Relaxed crystal structures

Co4InAs3 (Imm2), relaxed in r2SCAN:
{"group": "Imm2", "cell": {"a": 3.465, "b": 10.776, "c": 6.008}, "sites": [["Co", "4d", 0, 0.1281, 0], ["Co", "4d", 0, 0.3565, 0.1047], ["In", "2a", 0, 0, 0.387], ["As", "2b", 0, 0.5, 0.3787], ["As", "4d", 0, 0.2823, 0.727]]}

Co2InSe4 (P-42m), relaxed in r2SCAN:
{"group": "P-42m", "cell": {"a": 5.545, "c": 5.658}, "sites": [["In", "1d", 0.5, 0.5, 0], ["Co", "2f", 0.5, 0, 0.5], ["Se", "4n", 0.2318, 0.2318, 0.2689]]}

Co2PdInSe4 (P-42m), relaxed in r2SCAN:
{"group": "P-42m", "cell": {"a": 5.653, "c": 5.796}, "sites": [["Pd", "1a", 0, 0, 0], ["In", "1d", 0.5, 0.5, 0], ["Co", "2f", 0.5, 0, 0.5], ["Se", "4n", 0.2398, 0.2398, 0.2767]]}

Co2InSe4 (Pmn21), relaxed in r2SCAN:
{"group": "Pmn2_1", "cell": {"a": 7.745, "b": 6.797, "c": 6.514}, "sites": [["Co", "4b", 0.2479, 0.3378, 0], ["In", "2a", 0, 0.8327, -0.0004], ["Se", "4b", 0.2236, 0.3432, 0.3611], ["Se", "2a", 0, 0.8338, 0.4017], ["Se", "2a", 0, 0.191, 0.8545]]}

ZnCo2InSe4 (P-42m), relaxed in r2SCAN:
{"group": "P-42m", "cell": {"a": 5.728, "c": 5.691}, "sites": [["Zn", "1a", 0, 0, 0], ["In", "1d", 0.5, 0.5, 0], ["Co", "2f", 0.5, 0, 0.5], ["Se", "4n", 0.2393, 0.2393, 0.2686]]}

Co2InSe3 (I-4m2), relaxed in r2SCAN:
{"group": "I-4m2", "cell": {"a": 4.066, "c": 17.018}, "sites": [["In", "2a", 0, 0, 0], ["Co", "4e", 0, 0, 0.3225], ["Se", "4f", 0, 0.5, 0.0974], ["Se", "2d", 0, 0.5, 0.75]]}

Co2InTe3 (I-4m2), relaxed in r2SCAN:
{"group": "I-4m2", "cell": {"a": 4.357, "c": 18.376}, "sites": [["In", "2a", 0, 0, 0], ["Co", "4e", 0, 0, 0.3239], ["Te", "4f", 0, 0.5, 0.0979], ["Te", "2d", 0, 0.5, 0.75]]}

Co2InTeSe2 (I-4m2), relaxed in r2SCAN:
{"group": "I-4m2", "cell": {"a": 4.161, "c": 17.637}, "sites": [["In", "2a", 0, 0, 0], ["Co", "4e", 0, 0, 0.3334], ["Se", "4f", 0, 0.5, 0.0922], ["Te", "2d", 0, 0.5, 0.75]]}

Co3InSe4 (C2), relaxed in r2SCAN:
{"group": "C2", "cell": {"a": 23.344, "b": 5.633, "c": 5.699, "beta": 103.06}, "sites": [["Co", "4c", 0.0575, 0, 0.3006], ["Co", "4c", 0.0592, 0.4999, 0.8047], ["Co", "4c", 0.1841, 0.0203, 0.9293], ["In", "4c", 0.1823, 0.5007, 0.421], ["Se", "2a", 0, 0.2525, 0], ["Se", "2b", 0, 0.7442, 0.5], ["Se", "4c", 0.1167, 0.2278, 0.6223], ["Se", "4c", 0.1185, 0.7681, 0.0925], ["Se", "4c", 0.2468, 0.7455, 0.7772]]}

Co2FeInSe4 (I212121), relaxed in r2SCAN:
{"group": "I2_12_12_1", "cell": {"a": 5.718, "b": 5.767, "c": 22.496}, "sites": [["In", "4c", 0, 0.25, 0.0712], ["Fe", "4c", 0, 0.25, 0.5674], ["Co", "4c", 0, 0.25, 0.8043], ["Co", "4c", 0, 0.25, 0.3064], ["Se", "4b", 0.25, -0.0226, 0], ["Se", "8d", 0.2691, 0.5138, 0.134], ["Se", "4a", 0.245, 0, 0.25]]}

Co2FeInSe4 (I212121), relaxed in PBE:
{"group": "I2_12_12_1", "cell": {"a": 5.68, "b": 5.703, "c": 22.319}, "sites": [["In", "4c", 0, 0.25, 0.0723], ["Fe", "4c", 0, 0.25, 0.569], ["Co", "4c", 0, 0.25, 0.8019], ["Co", "4c", 0, 0.25, 0.3055], ["Se", "4b", 0.25, -0.037, 0], ["Se", "8d", 0.2768, 0.5192, 0.138], ["Se", "4a", 0.2414, 0, 0.25]]}
